Relaxed structures: InAs0.1875P0.8125/In0.8125Al0.1875P on InAs0.1875P0.8125(110)

Each layer is strained to the substrate's lattice, and an alloy is one quasirandom cell.

Bulk InAs0.1875P0.8125, strained in its (110) plane (3 As, 16 In and 13 P atoms), relaxed in r2SCAN+rVV10:
32
Lattice="8.3764 0 0 0 11.846 0 0 0 8.3732" pbc="T T T"
In 4.188 0.009 1.039
As 2.108 4.442 1.032
P 6.266 4.439 1.031
In 8.334 5.924 1.005
In 4.229 5.971 1.04
P 2.109 10.365 1.031
P 6.267 10.366 1.031
In 0.001 11.809 1.005
P 4.198 1.466 3.146
As 8.368 1.469 3.145
In 6.241 2.997 3.142
P 4.195 7.414 3.149
As 8.371 7.416 3.149
In 2.136 8.921 3.139
In 6.242 8.931 3.145
In 2.136 2.96 3.183
In 4.194 0 5.242
P 2.109 4.446 5.25
P 6.267 4.442 5.248
In 4.191 5.934 5.242
P 2.11 10.365 5.248
P 6.268 10.365 5.248
In 8.374 5.887 5.275
In 8.371 11.8 5.274
P 4.197 1.469 7.321
P 8.367 1.471 7.32
In 2.101 2.913 7.286
In 6.274 2.95 7.324
P 4.194 7.416 7.318
P 8.37 7.419 7.317
In 2.102 8.875 7.326
In 6.274 8.884 7.32

Bulk In0.8125Al0.1875P, strained in its (110) plane (3 Al, 13 In and 16 P atoms), relaxed in r2SCAN+rVV10:
32
Lattice="8.3764 0 0 0 11.846 0 0 0 8.0965" pbc="T T T"
P 6.268 4.338 0.914
In 4.205 0.006 0.99
In 8.358 0.017 0.987
P 2.099 4.428 1.014
In 4.205 5.871 0.997
In 8.354 5.879 0.996
P 2.101 10.382 1.003
P 6.274 10.354 1.012
P 0.003 1.523 3.045
P 8.369 7.418 3.047
P 4.189 1.405 3.135
In 2.133 2.945 3.076
In 6.247 2.943 3.072
P 4.201 7.3 3.137
In 2.133 8.872 3.076
In 6.247 8.863 3.075
Al 4.208 0.023 5.079
In 8.36 0.013 5.08
P 2.2 4.546 5.062
Al 4.203 5.888 5.078
In 8.358 5.879 5.075
P 2.203 10.499 5.075
P 6.175 10.473 5.061
P 6.175 4.456 5.159
P 4.294 1.498 6.984
In 2.128 2.944 7.047
Al 6.247 2.957 7.048
P 4.189 7.325 6.985
In 2.132 8.872 7.048
In 6.246 8.868 7.046
P 8.271 1.615 7.068
P -0.001 7.443 7.073

A superlattice of the two layers (6 Al, 6 As, 58 In and 58 P atoms), relaxed in r2SCAN:
128
Lattice="8.3764 0 0 0 11.846 0 0 0 32.9395" pbc="T T T"
P 6.251 4.341 0.918
In 4.204 0.048 1.007
In 8.353 0 0.983
In 4.246 5.936 1.006
In 8.305 5.883 0.981
P 2.112 10.411 1.029
As 2.108 4.436 1.057
P 6.258 10.373 1.051
P 4.196 1.468 3.137
In 6.243 2.991 3.102
P 4.198 7.401 3.109
As 8.365 7.392 3.123
In 2.131 8.915 3.109
In 6.244 8.921 3.147
As 8.366 1.461 3.152
In 2.131 2.952 3.198
P 6.266 4.439 5.212
In 4.19 5.932 5.217
P 2.108 10.345 5.231
P 6.266 10.354 5.247
In 4.191 11.833 5.223
P 2.108 4.444 5.256
In 8.373 5.884 5.263
In 8.372 11.784 5.269
P 4.195 1.458 7.304
P 8.367 1.464 7.309
In 2.102 2.906 7.286
In 6.272 2.943 7.293
P 4.194 7.404 7.303
P 8.368 7.41 7.309
In 2.103 8.863 7.314
In 6.272 8.874 7.317
In 4.189 0.002 9.401
As 2.107 4.433 9.406
P 6.265 4.427 9.382
In 8.332 5.914 9.368
In 4.228 5.961 9.401
P 2.109 10.358 9.388
P 6.268 10.36 9.396
In 0 11.803 9.369
P 4.2 1.455 11.512
As 8.368 1.46 11.511
In 6.241 2.987 11.497
P 4.197 7.407 11.511
As 8.37 7.409 11.512
In 2.137 8.913 11.495
In 6.242 8.927 11.509
In 2.138 2.947 11.555
In 4.193 0.002 13.619
P 2.114 4.436 13.618
P 6.265 4.43 13.605
In 0 5.87 13.63
In 4.192 5.929 13.607
P 2.114 10.357 13.603
P 6.266 10.358 13.615
In 8.375 11.791 13.64
P 0.002 1.47 15.683
P 4.189 1.475 15.704
In 2.098 2.941 15.681
In 6.282 2.943 15.688
P 0.002 7.387 15.679
P 4.19 7.392 15.7
In 2.098 8.859 15.671
In 6.283 8.855 15.672
P 2.098 4.438 17.741
P 6.283 10.349 17.737
P 6.283 4.435 17.77
In 0.003 5.917 17.764
In 4.19 5.904 17.776
P 2.098 10.34 17.75
In 0.004 11.828 17.757
In 4.189 11.815 17.769
P 0.004 1.53 19.786
In 2.137 2.951 19.809
P 0 7.441 19.816
In 2.138 8.878 19.85
In 6.246 8.872 19.818
P 4.191 1.406 19.891
In 6.247 2.95 19.853
P 4.198 7.315 19.92
Al 4.21 0.035 21.841
In 8.36 0.025 21.83
P 2.201 4.548 21.806
Al 4.202 5.892 21.846
In 8.359 5.882 21.831
P 2.204 10.517 21.837
P 6.175 10.483 21.808
P 6.174 4.462 21.937
P 4.295 1.508 23.746
P 4.188 7.335 23.746
P 8.269 1.623 23.824
In 2.127 2.949 23.797
Al 6.248 2.965 23.82
P 0 7.45 23.827
In 2.13 8.882 23.808
In 6.247 8.877 23.797
In 4.205 0.013 25.845
In 8.357 0.024 25.84
P 6.269 4.349 25.777
In 8.354 5.888 25.848
P 2.099 4.438 25.858
In 4.204 5.88 25.853
P 2.101 10.391 25.861
P 6.274 10.361 25.864
P 0.004 1.532 27.898
In 2.132 2.957 27.923
In 6.248 2.952 27.931
P 8.37 7.425 27.901
In 2.131 8.881 27.936
In 6.249 8.867 27.929
P 4.188 1.416 27.987
P 4.199 7.309 27.991
Al 4.209 0.023 29.923
In 8.357 0.02 29.931
P 2.198 4.554 29.915
Al 4.203 5.894 29.929
In 8.359 5.895 29.936
P 2.201 10.507 29.938
P 6.175 10.481 29.912
P 6.177 4.468 30.016
P 4.303 1.496 31.819
P 4.194 7.348 31.821
P 8.262 1.618 31.922
In 2.133 2.917 31.875
Al 6.241 2.962 31.896
P 8.367 7.473 31.928
In 2.136 8.886 31.922
In 6.238 8.895 31.913
